Relaxed structures from a DFT study of these cases:
- an O vacancy with added S near the interface of amorphous HfO2 on amorphous In2O3
- an O vacancy near the interface of amorphous HfO2 on amorphous In2O3

They can include metastable forms and reference structures, such as a clean host or a free molecule. Learned potentials proposed many of the starting structures, and made any amorphous part.

A periodic cell (Hf40In52O157S, charge +3, net moment 1 μB), relaxed in HSE06:
250
Lattice="11 0 0 0 11 0 0 0 26.2338" pbc="T T T"
O 7.797 3.712 0.015
O 10.862 9.528 0.001
Hf 5.752 5.403 0.335
O 9.552 7.232 0.337
Hf 7.724 8.14 0.259
O 5.78 9.429 0.327
O 0.055 4.535 0.39
In 1.888 5.638 0.448
O 4.017 6.348 0.451
O 1.008 0.834 0.624
In 9.786 0.271 0.658
O 7.681 0.959 0.743
O 2.733 3.66 0.98
O 2.739 9.688 1.108
In 4.163 8.219 1.292
In 5.707 0.323 1.442
In 0.764 2.895 1.452
O 3.768 1.274 1.62
O 6.653 6.997 1.566
O 8.623 9.438 1.648
In 10.807 8.283 1.878
O 9.88 1.995 1.963
O 1.627 7.165 1.97
In 7.898 2.852 2.081
O 5.616 4.549 2.123
In 2.102 0.149 2.477
O 6.102 1.976 2.699
In 4.222 3.046 2.717
O 0.965 4.69 2.912
O 0.272 10.06 3.045
O 8.211 4.67 3.185
O 1.32 1.928 3.327
O 4.338 7.479 3.304
O 5.641 10.206 3.302
In 6.369 6.025 3.441
In 7.531 9.305 3.353
In 10.145 5.332 3.608
In 2.4 6.391 3.709
O 10.088 7.42 3.692
In 10.262 1.518 4.023
O 8.237 2.02 4.144
O 3.502 4.511 4.13
O 7.2 7.635 4.407
O 2.688 10.558 4.533
In 6.33 0.968 4.649
In 1.617 3.577 4.644
O 4.335 2.03 4.683
In 4.26 9.054 4.782
O 10.44 3.471 4.921
In 0.806 9.547 5.01
O 7.92 10.476 4.986
O 2.283 8.01 5.16
In 8.117 3.756 5.317
O 6.324 5.099 5.385
O 1.317 5.581 5.511
In 8.936 7.549 5.567
O 10.742 0.449 5.714
O 9.209 5.535 5.686
In 4.776 3.726 5.838
In 3.227 0.868 6.16
O 5.106 10.719 6.166
O 6.676 2.484 6.254
O 1.854 2.537 6.432
O 10.364 8.856 6.431
O 4.626 7.962 6.599
In 9.035 10.54 6.689
In 10.805 4.804 6.823
In 2.626 6.722 6.87
O 7.579 7.888 7.148
O 4.138 5.236 7.179
In 5.969 6.377 7.158
O 4.226 2.354 7.502
In 0.377 1.579 7.582
O 9.876 3.116 7.696
O 1.927 10.901 7.673
In 5.715 9.412 7.836
In 6.057 1.453 7.959
O 1.52 4.987 8.095
O 7.446 10.815 8.078
O 10.177 0.066 8.426
O 1.608 7.678 8.396
In 2.959 3.627 8.534
O 9.855 5.978 8.456
O 7.217 5.207 8.581
In 0.503 9.385 8.576
In 8.233 7.218 9.015
O 4.763 10.965 9.05
O 5.901 7.753 9.105
O 1.584 2.131 9.396
In 9.071 4.013 9.392
In 0.651 6.171 9.526
O 9.679 8.77 9.625
In 2.773 0.348 9.656
O 6.484 2.328 9.771
O 4.096 4.425 10.026
In 8.683 10.849 9.996
In 6.115 4.392 10.151
O 1.545 9.872 10.442
O 10.74 4.542 10.529
O 9.459 1.843 10.603
O 6.791 10.072 10.861
In 5.603 0.815 10.986
In 0.461 2.661 11.147
O 7.958 7.263 11.123
In 5.905 8.026 11.144
O 7.96 4.271 11.232
O 0.682 7.053 11.39
O 3.627 1.079 11.454
O 5.8 5.839 11.736
In 9.774 8.189 11.673
O 1.978 4.171 11.881
In 3.76 5.209 11.94
O 3.773 7.458 11.974
In 2.021 8.622 12.008
O 9.13 10.22 12.048
In 8.416 2.563 12.335
O 6.836 1.228 12.591
In 0.27 5.305 12.648
O 0.964 1.406 12.822
In 7.665 5.767 12.787
O 10.303 3.527 12.964
In 2.999 2.231 13.13
O 4.629 3.491 13.162
O 9.507 6.692 13.23
O 5.96 8.767 13.15
O 0.198 8.903 13.206
In 7.339 10.33 13.267
In 10.514 10.87 13.428
O 3.058 9.142 13.82
O 9.247 1.52 14.026
O 7.346 3.842 14.142
O 3.875 5.788 14.101
Hf 4.468 7.744 14.079
O 1.705 3.667 14.381
O 0.749 6.228 14.505
O 6.439 6.37 14.508
Hf 0.15 2.536 14.675
O 3.662 0.907 14.776
Hf 5.38 4.38 14.786
O 8.883 9.386 14.814
Hf 10.4 7.764 14.877
O 0.469 0.447 15.204
In 2.238 10.382 15.239
O 6.994 0.458 15.258
Hf 8.053 2.403 15.526
Hf 2.328 5.38 15.488
O 9.775 3.701 15.664
O 0.937 8.636 15.776
O 5.449 8.408 15.874
O 3.654 3.839 16
O 9.077 6.544 16.082
O 3.085 7.201 16.122
Hf 5.076 0.965 16.2
O 6.009 2.768 16.17
Hf 7.067 6.912 16.447
O 9.265 1.127 16.616
Hf 8.276 10.364 16.592
O 0.965 2.362 16.663
O 5.699 5.416 16.69
S 4.543 9.361 16.776
Hf 9.433 4.829 17.267
O 1.638 4.994 17.331
O 7.594 8.594 17.337
O 10.204 9.799 17.338
O 8.058 3.374 17.435
O 1.904 10.381 17.425
Hf 0.134 0.69 17.48
Hf 1.97 8.215 17.472
Hf 2.607 3.099 17.64
O 6.254 10.844 17.594
O 3.782 1.171 17.684
Hf 6.295 4.134 18.028
O 0.263 7.253 18.06
O 7.7 5.766 18.197
O 4.474 3.481 18.537
O 10.563 4.405 18.814
O 8.383 10.479 18.825
O 1.513 1.524 19.013
Hf 9.907 8.678 19.002
O 10.099 1.538 19.097
O 2.85 6.731 19.13
O 5.685 7.627 19.052
Hf 6.621 9.461 19.118
Hf 2.907 0.083 19.374
Hf 1.111 5.762 19.362
O 2.328 9.107 19.457
O 2.169 3.865 19.59
O 8.202 8.018 19.736
O 4.753 10.029 20.027
O 6.125 4.519 20.107
Hf 0.242 2.887 20.15
Hf 7.002 6.512 20.33
Hf 3.943 7.982 20.286
O 10.525 9.996 20.299
Hf 8.88 0.641 20.439
Hf 4.184 3.52 20.51
O 0.032 7.402 20.507
O 3.921 1.523 20.607
O 7.161 1.814 20.611
O 8.509 5.205 21.116
O 7.14 10.235 21.072
O 0.34 4.864 21.181
O 1.913 10.817 21.327
O 9.559 2.517 21.364
O 5.395 7.076 21.44
Hf 5.668 0.68 21.622
Hf 0.901 9.078 21.656
Hf 7.48 3.548 21.777
O 3.261 4.663 21.878
O 2.704 8 21.915
O 1.121 2.432 21.984
Hf 9.914 6.443 22.042
O 7.868 7.459 22.144
O 5.399 2.824 22.176
O 9.285 0.144 22.391
O 10.036 8.508 22.671
O 4.229 10.959 22.792
Hf 2.411 1.032 22.921
O 6.411 4.954 22.929
Hf 8.099 9.539 22.895
Hf 1.386 4.385 22.98
O 0.772 6.453 23.064
Hf 10.182 1.799 23.325
Hf 6.315 6.943 23.393
O 6.748 0.42 23.504
O 8.162 2.901 23.537
Hf 4.457 4.396 23.559
O 6.178 8.952 23.621
O 3.003 2.836 23.789
O 4.457 6.447 23.844
O 1.182 9.086 23.77
O 0.759 0.653 23.942
O 10.772 3.671 23.948
Hf 2.578 7.323 23.927
O 9.425 6.25 24.046
O 2.509 5.212 24.473
Hf 4.997 10.322 24.588
Hf 10.479 7.954 24.741
O 8.574 9.027 24.808
O 3.117 0.464 24.924
O 3.509 8.919 24.906
O 9.295 1.208 25.055
Hf 7.363 1.849 25.113
O 6.881 6.608 25.326
O 5.104 3.843 25.405
In 9.465 4.67 25.367
O 5.466 1.107 25.631
O 1.277 7.353 25.555
Hf 1.751 10.129 25.574
In 3.59 2.275 25.886

A periodic cell (Hf40In52O157S, charge +2), relaxed in HSE06:
250
Lattice="11 0 0 0 11 0 0 0 26.2338" pbc="T T T"
O 10.865 9.533 0.015
O 9.546 7.217 0.329
Hf 7.724 8.141 0.265
O 5.795 9.444 0.32
O 0.071 4.542 0.416
Hf 5.692 5.453 0.363
In 1.869 5.676 0.512
O 3.975 6.397 0.491
In 9.816 0.277 0.641
O 1.043 0.846 0.617
O 7.723 0.926 0.739
O 2.766 3.679 0.99
O 2.747 9.704 1.107
In 4.199 8.269 1.333
In 5.75 0.332 1.438
In 0.809 2.903 1.456
O 3.809 1.283 1.625
O 6.628 7.04 1.612
O 8.643 9.385 1.687
O 9.925 1.986 1.943
In 10.77 8.306 1.911
O 1.569 7.195 2.021
In 7.955 2.849 2.08
O 5.649 4.563 2.135
In 2.135 0.155 2.477
O 6.152 1.988 2.688
In 4.255 3.053 2.73
O 1.051 4.714 2.923
O 8.347 4.699 3.016
O 0.268 10.108 3.063
O 1.382 1.941 3.319
O 4.247 7.566 3.313
O 5.674 10.203 3.29
In 6.631 5.896 3.447
In 7.521 9.225 3.378
In 10.215 5.31 3.633
O 10.123 7.417 3.749
In 2.409 6.426 3.752
In 10.321 1.482 3.979
O 8.297 2.037 4.153
O 3.553 4.506 4.165
O 7.251 7.566 4.465
O 2.703 10.562 4.526
In 6.379 0.956 4.617
O 4.385 2.009 4.68
In 1.663 3.587 4.67
In 4.255 9.056 4.806
O 10.516 3.437 4.87
In 0.827 9.549 5.018
O 7.947 10.46 4.958
O 2.276 8.021 5.25
O 6.458 5.008 5.412
In 8.32 3.589 5.564
O 1.365 5.57 5.556
In 9.015 7.499 5.635
O 10.768 0.444 5.697
O 9.262 5.476 5.668
In 4.848 3.715 5.825
In 3.254 0.851 6.158
O 5.122 10.692 6.176
O 6.722 2.399 6.259
O 1.879 2.514 6.448
O 10.407 8.869 6.46
O 4.674 7.925 6.567
In 9.061 10.531 6.663
In 10.843 4.86 6.922
In 2.67 6.717 6.952
In 6.035 6.351 7.121
O 4.218 5.204 7.216
O 7.63 7.823 7.193
In 0.396 1.54 7.545
O 4.266 2.335 7.474
O 9.706 3.076 7.472
O 1.944 10.867 7.669
In 5.745 9.352 7.839
In 6.054 1.367 7.911
O 7.457 10.759 8.021
O 1.599 4.95 8.119
O 10.169 6.357 8.238
O 10.2 0.056 8.401
In 3.008 3.575 8.521
O 7.329 5.129 8.591
O 1.764 7.643 8.567
In 0.493 9.264 8.58
In 8.405 7.076 8.993
O 5.817 7.645 9.046
O 4.757 10.959 9.03
In 8.78 3.493 9.343
O 1.584 2.12 9.39
O 6.664 2.353 9.647
O 9.65 8.808 9.649
In 2.741 0.31 9.66
In 0.734 6.02 9.655
In 8.697 10.771 9.954
O 4.117 4.192 10.131
O 10.47 4.37 10.112
In 6.101 4.464 10.156
O 1.472 9.891 10.475
O 9.388 1.768 10.592
O 6.81 10.025 10.682
In 5.667 0.771 10.899
In 5.969 8.025 11.036
In 0.439 2.822 11.085
O 7.974 7.177 11.063
O 7.85 4.217 11.301
O 3.694 0.998 11.435
O 0.503 7.102 11.407
O 1.712 4.689 11.484
In 9.698 8.214 11.709
O 5.739 5.886 11.764
In 3.674 5.19 11.943
O 3.717 7.446 11.87
In 1.968 8.587 11.993
O 9.102 10.243 12.077
In 8.377 2.539 12.356
O 6.812 1.173 12.554
O 1.004 1.505 12.708
In 0.191 5.428 12.798
In 7.634 5.743 12.796
O 10.28 3.595 12.859
O 6.048 8.779 13.032
O 4.49 3.501 13.143
In 3.096 1.994 13.188
O 0.166 8.925 13.245
O 9.426 6.748 13.303
In 10.606 10.934 13.311
In 7.386 10.352 13.382
O 3.073 9.076 13.777
Hf 4.558 7.724 13.873
O 9.283 1.56 14.001
O 3.822 5.812 14.118
O 1.666 3.747 14.175
O 7.278 3.821 14.153
O 6.401 6.373 14.48
Hf 0.166 2.575 14.628
O 0.65 6.273 14.636
O 3.73 0.842 14.821
Hf 5.293 4.359 14.802
O 8.82 9.411 14.85
Hf 10.349 7.881 14.96
O 0.564 0.469 15.089
O 7.012 0.483 15.261
In 2.307 10.305 15.275
Hf 8.045 2.438 15.54
Hf 2.266 5.381 15.533
O 9.783 3.758 15.629
O 5.204 8.295 15.79
O 0.963 8.675 15.8
O 3.579 3.813 15.977
O 9 6.634 16.125
O 5.98 2.769 16.193
Hf 5.133 0.899 16.352
O 2.943 7.02 16.36
Hf 6.953 6.953 16.424
O 9.301 1.168 16.578
O 0.982 2.36 16.583
O 5.642 5.401 16.662
S 4.352 9.329 16.729
Hf 8.265 10.427 16.66
Hf 9.42 4.893 17.247
O 7.34 8.703 17.244
O 10.177 9.784 17.3
O 8.061 3.421 17.404
O 1.541 4.901 17.359
Hf 0.142 0.719 17.457
Hf 1.967 8.239 17.517
O 1.815 10.442 17.525
O 6.435 0.132 17.725
O 3.761 1.173 17.743
Hf 2.576 3.09 17.674
Hf 6.271 4.138 18.013
O 0.235 7.248 18.073
O 7.624 5.787 18.174
O 4.434 3.526 18.535
O 10.484 4.421 18.839
O 8.45 10.394 18.859
O 1.487 1.591 18.993
Hf 9.923 8.707 19.03
O 10.087 1.527 19.091
O 5.641 7.681 19.083
Hf 6.568 9.536 19.058
O 2.827 6.707 19.23
Hf 2.86 0.095 19.397
Hf 1.079 5.763 19.372
O 2.324 9.106 19.515
O 2.142 3.883 19.627
O 8.197 7.997 19.637
O 4.736 10.101 20.038
O 6.113 4.527 20.1
Hf 0.207 2.909 20.153
Hf 6.988 6.539 20.299
Hf 3.933 7.984 20.32
O 10.542 10.016 20.337
Hf 8.869 0.638 20.443
Hf 4.16 3.555 20.518
O 0.026 7.42 20.531
O 3.873 1.562 20.628
O 7.153 1.819 20.611
O 8.482 5.226 21.121
O 7.13 10.241 21.053
O 0.311 4.885 21.199
O 1.895 10.842 21.344
O 9.545 2.526 21.355
O 5.388 7.047 21.458
Hf 5.643 0.684 21.587
Hf 0.902 9.086 21.683
Hf 7.461 3.557 21.773
O 3.25 4.685 21.903
O 1.094 2.454 22
Hf 9.894 6.46 22.047
O 2.71 8.02 21.965
O 7.86 7.496 22.109
O 5.386 2.839 22.17
O 9.274 0.161 22.392
O 10.027 8.524 22.688
O 4.226 10.975 22.792
Hf 2.416 1.061 22.925
Hf 8.075 9.564 22.9
Hf 1.373 4.412 22.997
O 6.414 4.943 22.965
O 0.748 6.472 23.096
Hf 10.189 1.819 23.312
Hf 6.337 6.933 23.393
O 6.747 0.394 23.494
O 8.159 2.873 23.512
Hf 4.451 4.411 23.577
O 6.167 8.94 23.626
O 3.002 2.855 23.807
O 1.173 9.095 23.795
O 0.769 0.667 23.945
O 4.476 6.46 23.883
O 10.759 3.691 23.966
O 9.386 6.263 24.044
Hf 2.585 7.334 23.96
O 2.508 5.231 24.483
Hf 5.008 10.339 24.58
Hf 10.478 7.96 24.745
O 8.564 9.033 24.817
O 3.133 0.482 24.928
O 3.511 8.941 24.91
O 9.319 1.198 25.039
Hf 7.399 1.848 25.111
O 5.093 3.881 25.435
In 9.477 4.706 25.401
O 6.864 6.611 25.357
O 5.494 1.125 25.628
O 1.272 7.359 25.575
Hf 1.76 10.147 25.577
In 3.613 2.286 25.898
O 7.847 3.66 26.226

A periodic cell (Hf40In52O157S, charge +2), relaxed in HSE06:
250
Lattice="11 0 0 0 11 0 0 0 26.2338" pbc="T T T"
O 10.85 9.492 0.041
O 9.485 7.162 0.316
Hf 7.683 8.123 0.271
O 5.763 9.449 0.307
Hf 5.539 5.508 0.355
O 10.948 4.534 0.458
O 3.83 6.445 0.527
In 9.786 0.22 0.65
O 1.028 0.846 0.573
O 7.709 0.847 0.742
In 1.743 5.672 0.685
O 2.694 3.67 0.985
O 2.719 9.733 1.113
In 5.717 0.339 1.416
In 0.751 2.866 1.393
In 4.175 8.305 1.365
O 3.783 1.294 1.612
O 6.505 7.109 1.64
O 8.637 9.338 1.704
O 9.897 1.946 1.917
In 10.72 8.343 1.93
In 7.946 2.848 2.051
O 5.582 4.606 2.118
O 1.517 7.285 2.101
In 2.115 0.174 2.475
O 6.127 2.016 2.646
In 4.218 3.074 2.706
O 1.049 4.794 2.895
O 8.287 4.683 3.075
O 0.218 10.178 3.092
O 1.362 1.972 3.281
O 4.204 7.588 3.345
O 5.648 10.216 3.271
In 6.567 5.924 3.44
In 7.482 9.22 3.378
In 10.184 5.328 3.606
O 10.073 7.425 3.749
In 2.375 6.474 3.806
In 10.308 1.454 3.947
O 8.282 2.011 4.11
O 3.523 4.525 4.163
O 7.225 7.569 4.482
O 2.687 10.582 4.515
In 6.367 0.975 4.575
In 1.626 3.611 4.641
O 4.37 2.03 4.652
O 10.484 3.446 4.783
In 4.236 9.082 4.82
O 7.926 10.459 4.949
In 0.818 9.587 5.038
O 2.252 8.056 5.314
O 6.428 5.041 5.404
In 8.304 3.621 5.465
O 1.352 5.577 5.581
In 9.002 7.508 5.635
O 10.761 0.474 5.702
O 9.265 5.483 5.687
In 4.822 3.745 5.801
In 3.244 0.887 6.13
O 5.12 10.726 6.147
O 6.713 2.44 6.2
O 1.863 2.546 6.43
O 10.392 8.888 6.46
O 4.685 7.945 6.556
In 9.059 10.557 6.643
In 10.837 4.874 6.958
In 2.659 6.731 7
In 6.037 6.367 7.12
O 4.213 5.221 7.229
O 7.638 7.843 7.218
In 0.393 1.566 7.545
O 4.26 2.354 7.452
O 9.716 3.076 7.45
O 1.946 10.883 7.635
In 6.063 1.386 7.837
In 5.776 9.368 7.797
O 7.468 10.79 7.992
O 1.604 4.982 8.156
O 10.237 6.432 8.223
O 10.217 0.057 8.396
In 3.01 3.591 8.512
O 7.329 5.175 8.601
O 1.789 7.665 8.633
In 0.478 9.25 8.585
In 8.471 7.08 8.989
O 5.756 7.661 9.015
O 4.785 10.97 8.975
In 8.733 3.457 9.313
O 1.59 2.136 9.395
In 2.749 0.302 9.597
O 6.688 2.401 9.567
In 0.729 6.029 9.716
O 9.68 8.807 9.7
O 10.421 4.378 10.024
In 8.765 10.779 9.954
O 4.119 4.182 10.146
In 6.091 4.529 10.163
O 1.457 9.936 10.479
O 9.395 1.788 10.616
O 6.882 10.045 10.631
In 5.731 0.784 10.793
In 6.06 8.05 10.955
In 0.406 2.897 11.071
O 8.016 7.164 11.05
O 3.755 0.946 11.338
O 7.807 4.229 11.312
O 1.64 4.718 11.498
O 0.48 7.115 11.479
O 5.721 5.959 11.813
O 3.622 7.367 11.817
In 9.697 8.222 11.807
In 3.617 5.188 11.927
In 1.946 8.59 11.96
O 9.153 10.271 12.077
In 8.368 2.572 12.389
O 6.808 1.193 12.488
O 1.057 1.601 12.73
In 7.671 5.76 12.79
O 10.248 3.64 12.857
O 6.095 8.769 12.918
In 3.176 1.918 13.04
In 0.203 5.486 12.983
O 4.43 3.517 13.111
In 7.378 10.371 13.313
In 10.654 10.991 13.297
O 9.428 6.759 13.373
O 0.193 8.987 13.369
O 3.162 9.063 13.644
Hf 4.627 7.652 13.694
O 9.316 1.559 14.019
O 3.807 5.813 14.141
O 7.266 3.74 14.173
O 1.495 4.001 14.235
O 6.396 6.331 14.439
Hf 0.171 2.628 14.617
O 3.773 0.853 14.701
Hf 5.274 4.342 14.786
O 0.639 6.433 14.825
O 8.67 9.343 14.762
O 0.644 0.484 15.106
In 2.392 10.286 15.093
O 6.983 0.455 15.19
Hf 10.39 8.053 15.197
Hf 8.033 2.362 15.576
Hf 2.285 5.462 15.6
O 5.194 8.315 15.612
O 9.738 3.696 15.676
O 1.177 8.81 15.89
O 3.553 3.804 15.962
O 5.952 2.759 16.172
O 8.964 6.589 16.17
Hf 5.101 0.907 16.296
Hf 6.941 6.937 16.371
O 3.088 6.985 16.536
O 9.283 0.987 16.598
O 0.959 2.4 16.575
O 5.627 5.383 16.634
S 4.432 9.379 16.581
Hf 8.197 10.273 16.585
O 9.902 9.174 16.993
Hf 9.349 4.864 17.272
O 7.12 8.661 17.312
O 8.016 3.367 17.443
O 1.586 4.895 17.408
Hf 0.153 0.803 17.472
O 6.504 0.254 17.637
O 3.586 0.984 17.589
Hf 2.155 8.29 17.599
Hf 2.555 3.104 17.679
Hf 6.214 4.085 18
O 0.471 7.277 18.119
O 1.304 10.264 18.102
O 7.523 5.774 18.174
O 4.432 3.319 18.552
O 10.482 4.429 18.82
O 8.509 10.198 18.844
O 1.488 1.676 18.955
Hf 10.095 8.66 19.02
O 10.075 1.496 19.085
Hf 6.469 9.774 19.054
O 3.076 9.055 19.337
Hf 1.115 5.743 19.402
O 2.983 6.433 19.446
Hf 2.858 0.114 19.46
O 5.782 7.926 19.454
O 2.132 3.883 19.658
O 8.888 7.363 19.819
O 4.913 10.761 19.91
O 6.092 4.514 20.05
Hf 0.184 2.909 20.16
Hf 7.074 6.468 20.247
O 10.483 9.986 20.448
Hf 8.902 0.553 20.471
Hf 4.097 3.604 20.54
O 7.19 1.799 20.635
O 0.356 7.498 20.601
Hf 3.96 7.66 20.557
O 3.611 1.674 20.842
O 7.153 10.235 21.03
O 0.248 4.908 21.179
O 8.41 5.161 21.244
O 1.906 10.732 21.289
O 9.562 2.458 21.358
O 5.429 6.656 21.53
Hf 5.623 0.759 21.572
Hf 7.44 3.504 21.843
Hf 0.833 9.091 21.846
O 3.203 4.718 21.936
Hf 9.84 6.548 21.901
O 1.063 2.465 22
O 7.78 7.561 22.045
O 5.368 2.848 22.131
O 2.717 8.034 22.089
O 9.233 0.139 22.432
O 9.97 8.517 22.704
Hf 2.473 1.077 22.84
O 4.236 10.919 22.753
Hf 7.995 9.554 22.921
Hf 1.307 4.441 23.005
O 0.644 6.468 23.146
O 6.431 4.799 23.172
Hf 10.212 1.773 23.309
Hf 6.423 6.814 23.416
O 6.742 0.313 23.52
O 8.191 2.78 23.523
Hf 4.407 4.414 23.619
O 6.107 8.844 23.63
O 0.801 0.574 23.83
O 2.997 2.832 23.806
O 9.24 6.237 23.937
O 1.11 9.007 23.908
O 10.756 3.644 24.006
O 4.52 6.446 23.994
Hf 2.568 7.29 24.077
O 2.489 5.209 24.459
Hf 4.988 10.299 24.567
Hf 10.424 7.861 24.753
O 8.518 8.987 24.827
O 3.131 0.47 24.879
O 9.352 1.125 25.044
O 3.463 8.928 24.962
Hf 7.423 1.766 25.122
In 9.411 4.692 25.34
O 6.854 6.559 25.422
O 4.989 3.894 25.502
O 5.481 1.114 25.606
O 1.191 7.234 25.627
Hf 1.732 10.174 25.567
In 3.575 2.268 25.889
O 7.861 3.561 26.206

A periodic cell (Hf40In52O157S, charge +1, net moment 1 μB), relaxed in HSE06:
250
Lattice="11 0 0 0 11 0 0 0 26.2338" pbc="T T T"
O 7.842 3.665 -0.002
O 10.833 9.512 0.021
Hf 7.712 8.126 0.232
O 9.51 7.151 0.256
O 5.785 9.454 0.326
O 0.03 4.558 0.412
Hf 5.643 5.466 0.364
In 1.826 5.691 0.499
O 3.931 6.414 0.519
In 9.815 0.274 0.634
O 1.019 0.83 0.634
O 7.713 0.91 0.761
O 2.725 3.681 1.01
O 2.729 9.675 1.144
In 5.726 0.338 1.444
In 4.226 8.277 1.361
In 0.77 2.919 1.467
O 3.777 1.276 1.641
O 6.592 7.063 1.619
O 8.642 9.333 1.679
O 9.905 1.986 1.942
In 10.728 8.299 1.899
O 1.501 7.17 2.042
In 7.936 2.845 2.077
O 5.601 4.58 2.142
In 2.107 0.148 2.489
O 6.118 2.003 2.684
In 4.214 3.057 2.734
O 1.002 4.696 2.942
O 8.291 4.667 3.1
O 0.236 10.103 3.081
O 1.353 1.933 3.332
O 4.226 7.547 3.337
O 5.663 10.188 3.278
In 7.508 9.196 3.362
In 6.568 5.904 3.459
In 10.181 5.312 3.662
O 10.048 7.413 3.74
In 2.374 6.41 3.758
In 10.294 1.45 3.975
O 8.266 1.986 4.132
O 3.503 4.499 4.182
O 7.197 7.563 4.484
O 2.684 10.535 4.533
In 6.356 0.931 4.605
O 4.353 1.997 4.675
In 1.606 3.576 4.693
In 4.24 9.032 4.838
O 10.455 3.412 4.863
In 0.806 9.535 5.031
O 7.935 10.423 4.952
O 2.251 7.996 5.263
O 6.411 5.005 5.42
In 8.278 3.588 5.504
O 1.294 5.557 5.57
In 8.964 7.493 5.649
O 10.748 0.428 5.704
O 9.23 5.47 5.699
In 4.815 3.698 5.827
In 3.233 0.835 6.154
O 6.698 2.391 6.233
O 5.113 10.678 6.167
O 1.854 2.502 6.464
O 10.38 8.845 6.463
O 4.65 7.91 6.604
In 9.042 10.518 6.663
In 10.784 4.854 6.981
In 2.625 6.688 6.966
O 4.176 5.18 7.224
In 6.001 6.319 7.155
O 7.596 7.812 7.22
O 4.246 2.313 7.471
O 9.691 3.038 7.481
In 0.368 1.52 7.558
O 1.92 10.845 7.65
In 6.034 1.33 7.873
In 5.76 9.308 7.877
O 7.443 10.74 8.012
O 1.571 4.947 8.131
O 10.134 6.367 8.289
O 10.179 0.023 8.412
In 2.968 3.548 8.52
O 7.301 5.094 8.583
O 1.741 7.627 8.584
In 0.449 9.226 8.598
In 8.346 7.057 9.038
O 4.737 10.919 8.994
O 5.812 7.59 9.083
O 1.566 2.085 9.402
In 8.758 3.418 9.356
In 2.722 0.27 9.629
O 6.666 2.292 9.619
In 0.715 6.001 9.695
O 9.625 8.785 9.687
In 8.68 10.73 9.986
O 4.08 4.107 10.142
O 10.465 4.315 10.059
In 6.069 4.385 10.125
O 1.446 9.88 10.474
O 9.379 1.714 10.636
O 6.792 9.926 10.619
In 5.681 0.67 10.857
In 0.427 2.823 11.102
O 7.951 7.17 11.11
In 5.851 7.942 11.104
O 7.841 4.151 11.276
O 3.711 0.891 11.402
O 0.498 7.107 11.435
O 1.7 4.7 11.47
O 5.731 5.799 11.676
In 9.688 8.203 11.753
In 3.678 5.204 11.94
O 3.697 7.437 11.938
In 1.965 8.594 12.007
O 9.051 10.212 12.136
In 8.323 2.488 12.396
O 6.784 1.076 12.53
O 1.05 1.543 12.745
In 7.668 5.715 12.717
O 10.263 3.6 12.848
In 0.229 5.422 12.86
O 5.911 8.75 13.042
In 3.167 1.896 13.121
O 4.455 3.471 13.137
O 9.464 6.729 13.33
O 0.164 8.965 13.273
In 10.583 10.962 13.324
In 7.297 10.256 13.431
O 3.017 9.194 13.789
O 9.306 1.56 14.026
O 7.266 3.626 14.1
O 3.903 5.805 14.088
Hf 4.414 7.808 14.148
O 1.572 3.917 14.209
O 6.562 6.156 14.436
Hf 0.156 2.63 14.635
O 0.733 6.37 14.64
O 3.749 0.84 14.835
Hf 5.359 4.335 14.761
O 8.78 9.338 14.896
Hf 10.401 7.889 14.99
O 0.544 0.525 15.113
O 7.008 0.454 15.265
In 2.274 10.386 15.318
Hf 2.353 5.425 15.497
Hf 8.039 2.395 15.586
O 9.746 3.764 15.645
O 5.662 8.319 15.627
O 1.006 8.724 15.845
O 3.591 3.819 15.944
O 3.121 7.224 16.06
O 5.98 2.783 16.217
O 9.1 6.643 16.169
Hf 7.002 6.984 16.339
Hf 5.132 0.915 16.365
O 9.28 1.138 16.615
O 0.96 2.44 16.598
O 5.667 5.443 16.619
Hf 8.293 10.357 16.67
S 4.416 9.492 17.047
Hf 9.39 4.902 17.274
O 10.188 9.824 17.31
O 8.048 3.421 17.44
O 1.708 5.065 17.361
O 7.498 8.634 17.448
Hf 0.126 0.767 17.476
Hf 2.118 8.282 17.486
O 1.791 10.483 17.537
O 6.547 0.273 17.728
O 3.754 1.309 17.735
Hf 2.589 3.147 17.665
Hf 6.257 4.177 17.996
O 0.396 7.328 18.078
O 7.592 5.798 18.195
O 4.411 3.654 18.54
O 10.572 4.481 18.784
O 1.472 1.637 18.996
Hf 10.05 8.69 19.048
Hf 6.49 9.706 19.024
O 8.46 10.252 18.99
O 10.059 1.559 19.101
O 2.972 6.747 19.201
O 5.806 7.822 19.259
Hf 2.87 0.14 19.375
Hf 1.178 5.83 19.371
O 2.405 9.137 19.503
O 2.146 3.925 19.634
O 8.84 7.418 19.914
O 6.136 4.526 20.111
O 4.732 10.216 20.117
Hf 0.197 2.957 20.154
Hf 7.044 6.496 20.283
O 10.618 10.054 20.333
Hf 3.993 8.014 20.379
Hf 8.866 0.642 20.468
Hf 4.151 3.615 20.526
O 3.89 1.628 20.582
O 7.147 1.816 20.645
O 0.328 7.489 20.558
O 7.09 10.257 21.063
O 0.279 4.947 21.166
O 8.43 5.189 21.245
O 1.943 10.903 21.328
O 9.546 2.543 21.366
O 5.355 6.891 21.469
Hf 5.598 0.714 21.584
Hf 0.951 9.143 21.688
Hf 7.422 3.549 21.827
O 3.2 4.696 21.934
Hf 9.845 6.596 21.859
O 1.085 2.511 22.004
O 2.791 8.089 22.008
O 7.763 7.587 22.094
O 5.345 2.858 22.187
O 9.243 0.18 22.399
O 10.009 8.58 22.623
O 4.205 0.038 22.827
Hf 8.013 9.59 22.908
Hf 2.382 1.101 22.951
Hf 1.298 4.485 22.992
O 6.385 4.898 23.072
O 0.711 6.541 23.101
Hf 10.163 1.848 23.321
Hf 6.313 6.907 23.377
O 6.734 0.376 23.532
O 8.149 2.845 23.538
Hf 4.403 4.412 23.608
O 6.112 8.924 23.656
O 1.163 9.116 23.796
O 0.733 0.683 23.931
O 2.98 2.86 23.856
O 9.341 6.295 23.924
O 4.453 6.459 23.934
O 10.729 3.714 23.985
Hf 2.576 7.352 23.972
O 2.45 5.254 24.495
Hf 4.982 10.35 24.592
Hf 10.459 7.936 24.663
O 8.555 9.026 24.801
O 3.494 8.944 24.938
O 3.09 0.47 24.962
O 9.303 1.186 25.049
Hf 7.39 1.839 25.136
In 9.434 4.799 25.38
O 6.843 6.596 25.363
O 5.033 3.889 25.478
O 5.47 1.137 25.646
O 1.252 7.402 25.581
Hf 1.744 10.106 25.609
In 3.571 2.278 25.921
